Relaxed structures from a DFT study of these cases:
- a 2-atom Ti cluster on bare TiN(111), ending in Ti
- a single Ti adatom on bare TiN(111), ending in Ti
- a 3-atom Ti cluster on bare TiN(111), ending in Ti
- a 4-atom Ti cluster on bare TiN(111), ending in Ti
- a 5-atom Ti cluster on bare TiN(111), ending in Ti
- a 6-atom Ti cluster on bare TiN(111), ending in Ti

They can include metastable forms and reference structures, such as a clean host or a free molecule. Learned potentials proposed many of the starting structures, and made any amorphous part.

A slab (N36O12Ti52, net moment 5.1 μB), relaxed in r2SCAN+rVV10 with the first 48 atoms held:
100
Lattice="10.3475 0 0 -5.1737 8.9612 0 0 0 26.7" pbc="T T F"
O 1.725 0 2
O 6.898 0 2
O -0.862 1.494 2
O 4.311 1.494 2
O 1.725 2.987 2
O 6.898 2.987 2
O -0.862 4.481 2
O 4.311 4.481 2
O -3.449 5.974 2
O 1.725 5.974 2
O -0.862 7.468 2
O 4.311 7.468 2
Ti 3.449 0 2.95
Ti 8.623 0 2.95
Ti 0.862 1.494 2.95
Ti 6.036 1.494 2.95
Ti -1.725 2.987 2.95
Ti 3.449 2.987 2.95
Ti 0.862 4.481 2.95
Ti 6.036 4.481 2.95
Ti -1.725 5.974 2.95
Ti 3.449 5.974 2.95
Ti -4.312 7.468 2.95
Ti 0.862 7.468 2.95
N 0 0 4.17
N 5.174 0 4.17
N 2.587 1.494 4.17
N 7.761 1.494 4.17
N 0 2.987 4.17
N 5.174 2.987 4.17
N -2.587 4.481 4.17
N 2.587 4.481 4.17
N 0 5.974 4.17
N 5.174 5.974 4.17
N -2.587 7.468 4.17
N 2.587 7.468 4.17
Ti 1.725 0 5.389
Ti 6.898 0 5.389
Ti -0.862 1.494 5.389
Ti 4.311 1.494 5.389
Ti 1.725 2.987 5.389
Ti 6.898 2.987 5.389
Ti -0.862 4.481 5.389
Ti 4.311 4.481 5.389
Ti -3.449 5.974 5.389
Ti 1.725 5.974 5.389
Ti -0.862 7.468 5.389
Ti 4.311 7.468 5.389
N 3.451 0.013 6.632
N 0.862 1.494 6.64
N 6.045 1.49 6.62
N -1.717 2.98 6.626
N 3.439 2.984 6.626
N 0.85 4.476 6.632
N 6.036 4.481 6.604
N -1.726 5.984 6.62
N 3.441 5.968 6.62
N -4.309 7.478 6.626
N 0.862 7.468 6.628
N 3.459 8.953 6.632
Ti 5.168 2.989 7.829
Ti 7.762 4.475 7.829
Ti 5.178 5.978 7.829
Ti 2.583 1.503 7.895
Ti 7.791 1.476 7.867
Ti -0.006 2.98 7.895
Ti 2.557 4.463 7.867
Ti -0.001 5.982 7.866
Ti -2.587 7.503 7.867
Ti 2.581 7.464 7.866
Ti -5.164 8.96 7.894
Ti 0.007 8.958 7.866
N 6.907 3.004 9.013
N 4.322 4.465 9.012
N 6.88 5.973 9.012
N 1.724 0.002 9.132
N -0.861 1.493 9.132
N 4.294 1.5 9.079
N 1.724 2.986 9.132
N -0.859 4.462 9.08
N 1.697 5.972 9.088
N -0.85 7.493 9.087
N 4.326 7.48 9.08
N 1.74 8.939 9.087
Ti 6.045 1.542 10.126
Ti 3.487 5.942 10.127
Ti -1.772 5.958 10.127
Ti 0.862 1.494 10.239
Ti 0.858 4.496 10.24
Ti 0.862 7.468 10.233
Ti -1.709 8.958 10.24
Ti 3.439 8.95 10.239
Ti 3.53 3.032 10.266
Ti 8.543 3.035 10.265
Ti 6.036 4.481 10.262
Ti 6.034 7.375 10.266
Ti 5.929 2.584 12.323
Ti -2.618 5.339 12.323
Ti 4.446 5.519 12.323
Ti 6.036 4.48 13.777

A slab (N36O12Ti52, net moment 3.3 μB), relaxed in RPBE with the first 48 atoms held:
100
Lattice="10.3475 0 0 -5.1737 8.9612 0 0 0 26.7" pbc="T T F"
O 1.725 0 2
O 6.898 0 2
O -0.862 1.494 2
O 4.311 1.494 2
O 1.725 2.987 2
O 6.898 2.987 2
O -0.862 4.481 2
O 4.311 4.481 2
O -3.449 5.974 2
O 1.725 5.974 2
O -0.862 7.468 2
O 4.311 7.468 2
Ti 3.449 0 2.95
Ti 8.623 0 2.95
Ti 0.862 1.494 2.95
Ti 6.036 1.494 2.95
Ti -1.725 2.987 2.95
Ti 3.449 2.987 2.95
Ti 0.862 4.481 2.95
Ti 6.036 4.481 2.95
Ti -1.725 5.974 2.95
Ti 3.449 5.974 2.95
Ti -4.312 7.468 2.95
Ti 0.862 7.468 2.95
N 0 0 4.17
N 5.174 0 4.17
N 2.587 1.494 4.17
N 7.761 1.494 4.17
N 0 2.987 4.17
N 5.174 2.987 4.17
N -2.587 4.481 4.17
N 2.587 4.481 4.17
N 0 5.974 4.17
N 5.174 5.974 4.17
N -2.587 7.468 4.17
N 2.587 7.468 4.17
Ti 1.725 0 5.389
Ti 6.898 0 5.389
Ti -0.862 1.494 5.389
Ti 4.311 1.494 5.389
Ti 1.725 2.987 5.389
Ti 6.898 2.987 5.389
Ti -0.862 4.481 5.389
Ti 4.311 4.481 5.389
Ti -3.449 5.974 5.389
Ti 1.725 5.974 5.389
Ti -0.862 7.468 5.389
Ti 4.311 7.468 5.389
N 6.036 4.481 6.642
N 3.451 0.012 6.665
N 0.862 1.493 6.671
N 6.045 1.49 6.652
N -1.718 2.98 6.66
N 3.44 2.984 6.66
N 0.85 4.476 6.664
N -1.726 5.984 6.652
N 3.441 5.968 6.652
N -4.309 7.477 6.66
N 0.862 7.468 6.661
N 3.459 8.953 6.665
Ti 0.008 0.002 7.947
Ti 5.18 -0.001 7.919
Ti 2.581 1.5 7.947
Ti 7.79 1.474 7.923
Ti -0.003 2.978 7.946
Ti 5.171 2.986 7.886
Ti -2.586 4.478 7.885
Ti 2.555 4.464 7.921
Ti -0.003 5.979 7.92
Ti 5.174 5.977 7.886
Ti -2.585 7.503 7.922
Ti 2.583 7.462 7.92
N 6.906 3.002 9.095
N 4.319 4.466 9.094
N 6.881 5.974 9.094
N 1.726 0.003 9.214
N -0.86 1.49 9.215
N 4.295 1.499 9.158
N 1.721 2.986 9.213
N -0.86 4.463 9.157
N 1.696 5.97 9.168
N -0.851 7.493 9.168
N 4.324 7.479 9.158
N 1.741 8.938 9.17
Ti 6.044 1.536 10.23
Ti 3.481 5.946 10.229
Ti -1.766 5.959 10.229
Ti 0.862 1.492 10.329
Ti 3.52 3.024 10.344
Ti 8.555 3.031 10.343
Ti 0.856 4.491 10.333
Ti 6.033 7.388 10.344
Ti 0.862 7.467 10.317
Ti 3.442 8.948 10.337
Ti -1.71 8.96 10.334
Ti 6.036 4.481 10.361
Ti -2.611 5.365 12.448
Ti 5.95 2.566 12.452
Ti 4.42 5.512 12.452
Ti 6.034 4.483 13.959

A slab (N36O12Ti53, net moment 2.1 μB), relaxed in PBEsol with the first 48 atoms held:
101
Lattice="10.3475 0 0 -5.1737 8.9612 0 0 0 26.7" pbc="T T F"
O 1.725 0 2
O 6.898 0 2
O -0.862 1.494 2
O 4.311 1.494 2
O 1.725 2.987 2
O 6.898 2.987 2
O -0.862 4.481 2
O 4.311 4.481 2
O -3.449 5.974 2
O 1.725 5.974 2
O -0.862 7.468 2
O 4.311 7.468 2
Ti 3.449 0 2.95
Ti 8.623 0 2.95
Ti 0.862 1.494 2.95
Ti 6.036 1.494 2.95
Ti -1.725 2.987 2.95
Ti 3.449 2.987 2.95
Ti 0.862 4.481 2.95
Ti 6.036 4.481 2.95
Ti -1.725 5.974 2.95
Ti 3.449 5.974 2.95
Ti -4.312 7.468 2.95
Ti 0.862 7.468 2.95
N 0 0 4.17
N 5.174 0 4.17
N 2.587 1.494 4.17
N 7.761 1.494 4.17
N 0 2.987 4.17
N 5.174 2.987 4.17
N -2.587 4.481 4.17
N 2.587 4.481 4.17
N 0 5.974 4.17
N 5.174 5.974 4.17
N -2.587 7.468 4.17
N 2.587 7.468 4.17
Ti 1.725 0 5.389
Ti 6.898 0 5.389
Ti -0.862 1.494 5.389
Ti 4.311 1.494 5.389
Ti 1.725 2.987 5.389
Ti 6.898 2.987 5.389
Ti -0.862 4.481 5.389
Ti 4.311 4.481 5.389
Ti -3.449 5.974 5.389
Ti 1.725 5.974 5.389
Ti -0.862 7.468 5.389
Ti 4.311 7.468 5.389
N 8.63 0.013 6.618
N 0.868 1.502 6.62
N 6.051 1.495 6.614
N -1.72 2.997 6.62
N 3.462 2.975 6.615
N 0.859 4.474 6.609
N 6.037 4.478 6.613
N -1.742 5.979 6.614
N 3.447 5.971 6.597
N -4.318 7.482 6.614
N 0.861 7.465 6.597
N -1.727 8.96 6.613
Ti 5.176 0.006 7.808
Ti 2.587 4.457 7.809
Ti -0.021 5.963 7.809
Ti 5.178 5.979 7.807
Ti 2.591 7.475 7.798
Ti 0.007 0.031 7.86
Ti 2.598 1.483 7.856
Ti 7.784 1.515 7.859
Ti -0.005 2.979 7.855
Ti 5.195 2.971 7.851
Ti 7.746 4.485 7.856
Ti -2.612 7.479 7.851
N 6.91 0.002 9.023
N 4.312 4.48 9.016
N 1.717 5.961 8.98
N -0.863 7.468 9.017
N 4.307 7.479 9.023
N 1.72 0.015 9.117
N -0.855 1.507 9.134
N 4.328 1.488 9.072
N 1.738 2.982 9.063
N 6.914 2.991 9.117
N -0.874 4.49 9.063
N 6.885 5.986 9.072
Ti 6.036 1.43 10.17
Ti 0.892 1.524 10.179
Ti -1.713 3.028 10.179
Ti 3.458 3.042 10.187
Ti 0.886 4.523 10.176
Ti 5.989 4.531 10.163
Ti -1.682 6.009 10.187
Ti 3.422 5.979 10.152
Ti 0.88 7.447 10.152
Ti 5.981 7.435 10.171
Ti -1.657 8.946 10.164
Ti 3.417 8.905 10.187
Ti 4.973 5.902 12.305
Ti 0.047 8.757 12.306
Ti 2.529 4.64 12.368
Ti 0.165 6.007 12.368
Ti 2.512 7.334 12.441

A slab (N36O12Ti53), relaxed in PBEsol with the first 48 atoms held:
101
Lattice="10.3475 0 0 -5.1737 8.9612 0 0 0 26.7" pbc="T T F"
O 1.725 0 2
O 6.898 0 2
O -0.862 1.494 2
O 4.311 1.494 2
O 1.725 2.987 2
O 6.898 2.987 2
O -0.862 4.481 2
O 4.311 4.481 2
O -3.449 5.974 2
O 1.725 5.974 2
O -0.862 7.468 2
O 4.311 7.468 2
Ti 3.449 0 2.95
Ti 8.623 0 2.95
Ti 0.862 1.494 2.95
Ti 6.036 1.494 2.95
Ti -1.725 2.987 2.95
Ti 3.449 2.987 2.95
Ti 0.862 4.481 2.95
Ti 6.036 4.481 2.95
Ti -1.725 5.974 2.95
Ti 3.449 5.974 2.95
Ti -4.312 7.468 2.95
Ti 0.862 7.468 2.95
N 0 0 4.17
N 5.174 0 4.17
N 2.587 1.494 4.17
N 7.761 1.494 4.17
N 0 2.987 4.17
N 5.174 2.987 4.17
N -2.587 4.481 4.17
N 2.587 4.481 4.17
N 0 5.974 4.17
N 5.174 5.974 4.17
N -2.587 7.468 4.17
N 2.587 7.468 4.17
Ti 1.725 0 5.389
Ti 6.898 0 5.389
Ti -0.862 1.494 5.389
Ti 4.311 1.494 5.389
Ti 1.725 2.987 5.389
Ti 6.898 2.987 5.389
Ti -0.862 4.481 5.389
Ti 4.311 4.481 5.389
Ti -3.449 5.974 5.389
Ti 1.725 5.974 5.389
Ti -0.862 7.468 5.389
Ti 4.311 7.468 5.389
N 8.622 0.007 6.619
N 0.853 1.49 6.609
N 6.039 1.493 6.604
N 3.447 2.984 6.596
N 8.608 2.997 6.613
N 0.86 4.483 6.604
N 6.035 4.497 6.616
N -1.718 5.978 6.619
N 3.463 5.982 6.616
N -4.307 7.475 6.621
N 0.878 7.459 6.613
N -1.722 8.951 6.609
Ti 2.574 1.471 7.804
Ti 7.755 1.505 7.842
Ti -0.015 2.99 7.813
Ti 5.182 2.994 7.806
Ti 2.588 4.492 7.806
Ti 0.013 5.975 7.842
Ti 0.01 8.95 7.813
Ti -2.601 4.505 7.859
Ti 5.187 5.998 7.868
Ti -2.585 7.452 7.851
Ti 2.615 7.468 7.859
Ti 5.159 8.955 7.851
N 6.915 0 9.05
N 4.321 1.487 8.993
N 1.714 2.992 8.993
N 4.31 4.478 9.035
N 9.478 1.496 9.056
N 6.891 3.003 9.062
N -0.87 4.495 9.05
N -3.439 5.987 9.135
N 1.742 5.976 9.062
N -0.857 7.462 9.056
N 4.317 7.483 9.135
N -3.454 8.953 9.052
Ti 3.431 2.956 10.141
Ti 8.614 0.041 10.198
Ti 3.479 0.052 10.179
Ti 0.892 1.545 10.179
Ti 6.01 1.492 10.178
Ti -1.682 2.999 10.16
Ti 5.988 4.428 10.174
Ti 0.874 4.457 10.178
Ti 3.428 5.906 10.174
Ti -1.685 5.987 10.198
Ti -4.287 7.511 10.179
Ti 0.851 7.511 10.16
Ti 5.128 0.019 12.285
Ti 0.04 2.957 12.285
Ti 2.533 1.401 12.407
Ti 4.932 2.715 12.351
Ti 2.472 4.136 12.351

A slab (N36O12Ti53, net moment 2.2 μB), relaxed in PBEsol with the first 48 atoms held:
101
Lattice="10.3475 0 0 -5.1737 8.9612 0 0 0 26.7" pbc="T T F"
O 1.725 0 2
O 6.898 0 2
O -0.862 1.494 2
O 4.311 1.494 2
O 1.725 2.987 2
O 6.898 2.987 2
O -0.862 4.481 2
O 4.311 4.481 2
O -3.449 5.974 2
O 1.725 5.974 2
O -0.862 7.468 2
O 4.311 7.468 2
Ti 3.449 0 2.95
Ti 8.623 0 2.95
Ti 0.862 1.494 2.95
Ti 6.036 1.494 2.95
Ti -1.725 2.987 2.95
Ti 3.449 2.987 2.95
Ti 0.862 4.481 2.95
Ti 6.036 4.481 2.95
Ti -1.725 5.974 2.95
Ti 3.449 5.974 2.95
Ti -4.312 7.468 2.95
Ti 0.862 7.468 2.95
N 0 0 4.17
N 5.174 0 4.17
N 2.587 1.494 4.17
N 7.761 1.494 4.17
N 0 2.987 4.17
N 5.174 2.987 4.17
N -2.587 4.481 4.17
N 2.587 4.481 4.17
N 0 5.974 4.17
N 5.174 5.974 4.17
N -2.587 7.468 4.17
N 2.587 7.468 4.17
Ti 1.725 0 5.389
Ti 6.898 0 5.389
Ti -0.862 1.494 5.389
Ti 4.311 1.494 5.389
Ti 1.725 2.987 5.389
Ti 6.898 2.987 5.389
Ti -0.862 4.481 5.389
Ti 4.311 4.481 5.389
Ti -3.449 5.974 5.389
Ti 1.725 5.974 5.389
Ti -0.862 7.468 5.389
Ti 4.311 7.468 5.389
N 8.63 0.012 6.618
N 0.868 1.501 6.622
N 6.049 1.493 6.614
N -1.72 2.996 6.622
N 3.461 2.972 6.614
N 0.856 4.47 6.608
N 6.035 4.476 6.613
N -1.744 5.977 6.614
N 3.447 5.97 6.598
N -4.319 7.479 6.614
N 0.859 7.463 6.598
N -1.729 8.958 6.613
Ti 5.173 0.007 7.807
Ti 5.194 2.97 7.85
Ti 2.585 4.456 7.808
Ti -0.021 5.96 7.808
Ti 5.18 5.978 7.807
Ti -2.612 7.477 7.85
Ti 2.59 7.474 7.797
Ti 0.006 0.029 7.86
Ti 2.598 1.481 7.856
Ti 7.783 1.513 7.859
Ti -0.006 2.977 7.855
Ti 7.744 4.484 7.855
N 4.309 4.478 9.014
N 1.715 5.958 8.977
N -0.864 7.465 9.014
N 4.305 7.474 9.02
N 1.733 8.959 9.019
N 1.72 0.012 9.112
N -0.856 1.504 9.129
N 4.326 1.486 9.07
N 1.736 2.98 9.059
N 6.911 2.989 9.111
N -0.875 4.487 9.059
N 6.884 5.983 9.069
Ti 3.418 5.976 10.149
Ti 0.879 7.442 10.149
Ti 6.033 1.425 10.167
Ti 0.889 1.518 10.177
Ti -1.717 3.023 10.177
Ti 3.453 3.036 10.182
Ti 0.882 4.515 10.174
Ti 5.986 4.527 10.163
Ti -1.684 6.002 10.181
Ti 5.978 7.431 10.167
Ti -1.659 8.94 10.164
Ti 3.414 8.9 10.184
Ti 4.967 5.899 12.305
Ti 0.045 8.75 12.306
Ti 2.531 4.643 12.364
Ti 0.167 6.009 12.364
Ti 2.513 7.337 12.444

A slab (N36O12Ti53, net moment 2.2 μB), relaxed in PBEsol with the first 48 atoms held:
101
Lattice="10.3475 0 0 -5.1737 8.9612 0 0 0 26.7" pbc="T T F"
O 1.725 0 2
O 6.898 0 2
O -0.862 1.494 2
O 4.311 1.494 2
O 1.725 2.987 2
O 6.898 2.987 2
O -0.862 4.481 2
O 4.311 4.481 2
O -3.449 5.974 2
O 1.725 5.974 2
O -0.862 7.468 2
O 4.311 7.468 2
Ti 3.449 0 2.95
Ti 8.623 0 2.95
Ti 0.862 1.494 2.95
Ti 6.036 1.494 2.95
Ti -1.725 2.987 2.95
Ti 3.449 2.987 2.95
Ti 0.862 4.481 2.95
Ti 6.036 4.481 2.95
Ti -1.725 5.974 2.95
Ti 3.449 5.974 2.95
Ti -4.312 7.468 2.95
Ti 0.862 7.468 2.95
N 0 0 4.17
N 5.174 0 4.17
N 2.587 1.494 4.17
N 7.761 1.494 4.17
N 0 2.987 4.17
N 5.174 2.987 4.17
N -2.587 4.481 4.17
N 2.587 4.481 4.17
N 0 5.974 4.17
N 5.174 5.974 4.17
N -2.587 7.468 4.17
N 2.587 7.468 4.17
Ti 1.725 0 5.389
Ti 6.898 0 5.389
Ti -0.862 1.494 5.389
Ti 4.311 1.494 5.389
Ti 1.725 2.987 5.389
Ti 6.898 2.987 5.389
Ti -0.862 4.481 5.389
Ti 4.311 4.481 5.389
Ti -3.449 5.974 5.389
Ti 1.725 5.974 5.389
Ti -0.862 7.468 5.389
Ti 4.311 7.468 5.389
N 8.617 0.012 6.614
N 0.867 1.493 6.598
N 6.027 1.493 6.622
N 3.46 2.987 6.608
N 8.61 2.987 6.619
N 0.867 4.481 6.598
N 6.027 4.481 6.622
N -1.731 5.963 6.614
N 3.456 5.992 6.614
N -4.307 7.466 6.613
N 0.867 7.47 6.614
N -1.718 8.944 6.614
Ti 2.609 1.483 7.808
Ti -0.009 2.987 7.798
Ti 2.609 4.492 7.808
Ti -0.007 5.979 7.808
Ti -2.583 7.442 7.849
Ti 2.591 7.494 7.85
Ti 5.167 8.957 7.808
Ti 7.733 1.503 7.86
Ti 5.187 2.987 7.854
Ti 7.733 4.471 7.86
Ti 5.18 5.989 7.856
Ti 0.006 8.946 7.856
N 1.727 0 9.015
N -0.865 1.502 9.021
N 1.743 2.987 8.978
N -0.865 4.472 9.02
N 1.727 5.974 9.015
N 6.89 0.01 9.112
N 4.313 1.48 9.059
N 6.887 2.987 9.128
N 4.313 4.494 9.059
N 6.89 5.964 9.112
N -0.863 7.453 9.071
N 4.31 7.483 9.071
Ti 0.877 1.521 10.149
Ti 0.877 4.452 10.149
Ti 3.405 0.02 10.182
Ti 8.683 0.031 10.167
Ti 6 1.484 10.178
Ti -1.654 2.987 10.185
Ti 3.413 2.987 10.174
Ti 6 4.49 10.178
Ti -1.664 5.942 10.167
Ti 3.406 5.953 10.182
Ti 0.848 7.401 10.165
Ti -4.326 7.534 10.164
Ti 0.166 0.148 12.307
Ti 0.159 5.821 12.308
Ti 2.472 1.625 12.364
Ti 2.471 4.35 12.364
Ti 0.148 2.985 12.451

A slab (N36O12Ti53), relaxed in PBEsol with the first 48 atoms held:
101
Lattice="10.3475 0 0 -5.1737 8.9612 0 0 0 26.7" pbc="T T F"
O 1.725 0 2
O 6.898 0 2
O -0.862 1.494 2
O 4.311 1.494 2
O 1.725 2.987 2
O 6.898 2.987 2
O -0.862 4.481 2
O 4.311 4.481 2
O -3.449 5.974 2
O 1.725 5.974 2
O -0.862 7.468 2
O 4.311 7.468 2
Ti 3.449 0 2.95
Ti 8.623 0 2.95
Ti 0.862 1.494 2.95
Ti 6.036 1.494 2.95
Ti -1.725 2.987 2.95
Ti 3.449 2.987 2.95
Ti 0.862 4.481 2.95
Ti 6.036 4.481 2.95
Ti -1.725 5.974 2.95
Ti 3.449 5.974 2.95
Ti -4.312 7.468 2.95
Ti 0.862 7.468 2.95
N 0 0 4.17
N 5.174 0 4.17
N 2.587 1.494 4.17
N 7.761 1.494 4.17
N 0 2.987 4.17
N 5.174 2.987 4.17
N -2.587 4.481 4.17
N 2.587 4.481 4.17
N 0 5.974 4.17
N 5.174 5.974 4.17
N -2.587 7.468 4.17
N 2.587 7.468 4.17
Ti 1.725 0 5.389
Ti 6.898 0 5.389
Ti -0.862 1.494 5.389
Ti 4.311 1.494 5.389
Ti 1.725 2.987 5.389
Ti 6.898 2.987 5.389
Ti -0.862 4.481 5.389
Ti 4.311 4.481 5.389
Ti -3.449 5.974 5.389
Ti 1.725 5.974 5.389
Ti -0.862 7.468 5.389
Ti 4.311 7.468 5.389
N 8.624 0.006 6.606
N 0.86 1.496 6.614
N 6.041 1.494 6.604
N -1.714 3 6.615
N 3.453 2.976 6.615
N 0.867 4.479 6.614
N 6.04 4.473 6.613
N -1.727 5.979 6.607
N 3.447 5.965 6.606
N 0.86 7.471 6.597
N 6.024 7.468 6.611
N -1.73 8.96 6.609
Ti 2.573 1.489 7.847
Ti 7.774 1.52 7.828
Ti 5.183 2.979 7.843
Ti 2.592 4.446 7.844
Ti -2.582 4.49 7.846
Ti 0.015 5.981 7.825
Ti 5.176 5.96 7.834
Ti -2.622 7.473 7.834
Ti 2.576 7.469 7.808
Ti 0.005 8.96 7.825
Ti 10.339 0.005 7.852
Ti 0.016 2.998 7.86
N 4.307 1.489 9.02
N 1.701 5.994 9.017
N -0.849 7.474 9.005
N 4.322 7.466 9.032
N 1.723 8.952 9.009
N -0.85 1.52 9.07
N 1.723 2.989 9.114
N 6.915 3 9.077
N 4.329 4.44 9.076
N -0.84 4.475 9.053
N 6.869 5.973 9.078
N -3.476 8.956 9.097
Ti -1.688 5.988 10.089
Ti 3.425 5.981 10.065
Ti -1.686 8.94 10.124
Ti 3.425 8.941 10.122
Ti 6.03 1.439 10.153
Ti 0.86 1.493 10.174
Ti 3.466 2.953 10.172
Ti 8.626 2.975 10.175
Ti 6.039 4.465 10.166
Ti 0.861 4.577 10.197
Ti 6.02 7.452 10.173
Ti 0.845 7.537 10.325
Ti 4.786 0.34 12.321
Ti 7.421 0.451 12.329
Ti -0.732 6.337 12.275
Ti 2.661 6.444 12.26
Ti 0.996 7.518 13.454

A slab (N36O12Ti53, net moment 1.2 μB), relaxed in r2SCAN+rVV10 with the first 48 atoms held:
101
Lattice="10.3475 0 0 -5.1737 8.9612 0 0 0 26.7" pbc="T T F"
O 1.725 0 2
O 6.898 0 2
O -0.862 1.494 2
O 4.311 1.494 2
O 1.725 2.987 2
O 6.898 2.987 2
O -0.862 4.481 2
O 4.311 4.481 2
O -3.449 5.974 2
O 1.725 5.974 2
O -0.862 7.468 2
O 4.311 7.468 2
Ti 3.449 0 2.95
Ti 8.623 0 2.95
Ti 0.862 1.494 2.95
Ti 6.036 1.494 2.95
Ti -1.725 2.987 2.95
Ti 3.449 2.987 2.95
Ti 0.862 4.481 2.95
Ti 6.036 4.481 2.95
Ti -1.725 5.974 2.95
Ti 3.449 5.974 2.95
Ti -4.312 7.468 2.95
Ti 0.862 7.468 2.95
N 0 0 4.17
N 5.174 0 4.17
N 2.587 1.494 4.17
N 7.761 1.494 4.17
N 0 2.987 4.17
N 5.174 2.987 4.17
N -2.587 4.481 4.17
N 2.587 4.481 4.17
N 0 5.974 4.17
N 5.174 5.974 4.17
N -2.587 7.468 4.17
N 2.587 7.468 4.17
Ti 1.725 0 5.389
Ti 6.898 0 5.389
Ti -0.862 1.494 5.389
Ti 4.311 1.494 5.389
Ti 1.725 2.987 5.389
Ti 6.898 2.987 5.389
Ti -0.862 4.481 5.389
Ti 4.311 4.481 5.389
Ti -3.449 5.974 5.389
Ti 1.725 5.974 5.389
Ti -0.862 7.468 5.389
Ti 4.311 7.468 5.389
N 8.628 0.008 6.633
N 0.865 1.502 6.635
N 6.05 1.49 6.626
N -1.718 2.994 6.634
N 3.458 2.977 6.625
N 0.858 4.474 6.623
N 6.034 4.477 6.622
N -1.738 5.977 6.624
N 3.443 5.973 6.613
N 0.863 7.463 6.612
N 6.026 7.479 6.625
N -1.727 8.959 6.623
Ti 5.177 0.001 7.835
Ti 2.585 4.464 7.836
Ti -0.014 5.965 7.836
Ti 5.17 5.979 7.83
Ti 2.589 7.473 7.84
Ti 0.005 0.034 7.889
Ti 2.598 1.476 7.872
Ti 7.787 1.513 7.884
Ti -0.002 2.981 7.891
Ti 5.196 2.969 7.868
Ti 7.741 4.479 7.869
Ti -2.617 7.479 7.869
N 4.313 4.475 9.034
N 1.724 5.97 9.019
N -0.87 7.467 9.03
N 1.717 0.015 9.125
N 4.328 1.477 9.077
N 1.731 2.982 9.077
N 6.916 2.987 9.119
N -0.869 4.482 9.072
N 6.876 5.98 9.072
N 4.302 7.477 9.062
N 1.734 8.958 9.062
N -0.855 1.506 9.15
Ti 6.033 1.437 10.208
Ti 0.891 1.53 10.24
Ti -1.712 3.028 10.235
Ti 3.455 3.019 10.21
Ti 6.001 4.515 10.201
Ti -1.698 5.993 10.205
Ti 3.443 5.955 10.229
Ti 0.846 7.446 10.234
Ti 5.987 7.43 10.215
Ti -1.674 8.942 10.21
Ti 0.892 4.542 10.259
Ti 3.415 8.908 10.256
Ti 2.528 4.37 12.438
Ti -0.126 5.875 12.412
Ti 5.097 5.883 12.358
Ti -0.033 8.803 12.374
Ti 2.399 7.124 12.481

A slab (N36O12Ti53, net moment 2.5 μB), relaxed in RPBE with the first 48 atoms held:
101
Lattice="10.3475 0 0 -5.1737 8.9612 0 0 0 26.7" pbc="T T F"
O 1.725 0 2
O 6.898 0 2
O -0.862 1.494 2
O 4.311 1.494 2
O 1.725 2.987 2
O 6.898 2.987 2
O -0.862 4.481 2
O 4.311 4.481 2
O -3.449 5.974 2
O 1.725 5.974 2
O -0.862 7.468 2
O 4.311 7.468 2
Ti 3.449 0 2.95
Ti 8.623 0 2.95
Ti 0.862 1.494 2.95
Ti 6.036 1.494 2.95
Ti -1.725 2.987 2.95
Ti 3.449 2.987 2.95
Ti 0.862 4.481 2.95
Ti 6.036 4.481 2.95
Ti -1.725 5.974 2.95
Ti 3.449 5.974 2.95
Ti -4.312 7.468 2.95
Ti 0.862 7.468 2.95
N 0 0 4.17
N 5.174 0 4.17
N 2.587 1.494 4.17
N 7.761 1.494 4.17
N 0 2.987 4.17
N 5.174 2.987 4.17
N -2.587 4.481 4.17
N 2.587 4.481 4.17
N 0 5.974 4.17
N 5.174 5.974 4.17
N -2.587 7.468 4.17
N 2.587 7.468 4.17
Ti 1.725 0 5.389
Ti 6.898 0 5.389
Ti -0.862 1.494 5.389
Ti 4.311 1.494 5.389
Ti 1.725 2.987 5.389
Ti 6.898 2.987 5.389
Ti -0.862 4.481 5.389
Ti 4.311 4.481 5.389
Ti -3.449 5.974 5.389
Ti 1.725 5.974 5.389
Ti -0.862 7.468 5.389
Ti 4.311 7.468 5.389
N 3.445 5.971 6.647
N 0.862 7.463 6.647
N 8.627 0.008 6.666
N 0.866 1.5 6.667
N 6.048 1.491 6.66
N -1.72 2.994 6.667
N 3.459 2.976 6.66
N 0.858 4.474 6.657
N 6.034 4.478 6.659
N -1.739 5.977 6.66
N 6.028 7.477 6.66
N -1.726 8.959 6.659
Ti 0.005 0.029 7.937
Ti 5.175 0.005 7.889
Ti 2.597 1.481 7.929
Ti 7.783 1.512 7.937
Ti -0.006 2.976 7.932
Ti 5.195 2.969 7.924
Ti 2.587 4.458 7.893
Ti 7.744 4.483 7.929
Ti -0.02 5.963 7.892
Ti 5.177 5.978 7.889
Ti -2.613 7.477 7.924
Ti 2.59 7.473 7.885
N 4.311 4.477 9.122
N 1.717 5.961 9.098
N -0.865 7.465 9.122
N 4.305 7.474 9.132
N 1.733 8.959 9.132
N 1.718 0.014 9.202
N -0.856 1.505 9.225
N 4.325 1.484 9.164
N 1.734 2.978 9.161
N 6.914 2.989 9.202
N -0.875 4.484 9.161
N 6.883 5.982 9.164
Ti 6.033 1.435 10.309
Ti 0.888 1.517 10.322
Ti -1.718 3.021 10.322
Ti 3.458 3.023 10.325
Ti 0.878 4.508 10.327
Ti 5.994 4.518 10.301
Ti -1.698 6 10.325
Ti 3.425 5.972 10.32
Ti 0.872 7.446 10.32
Ti 5.987 7.436 10.31
Ti -1.671 8.944 10.301
Ti 3.419 8.909 10.335
Ti 5.029 5.892 12.515
Ti 0.005 8.797 12.516
Ti 2.536 4.592 12.576
Ti 0.121 5.987 12.576
Ti 2.51 7.334 12.658
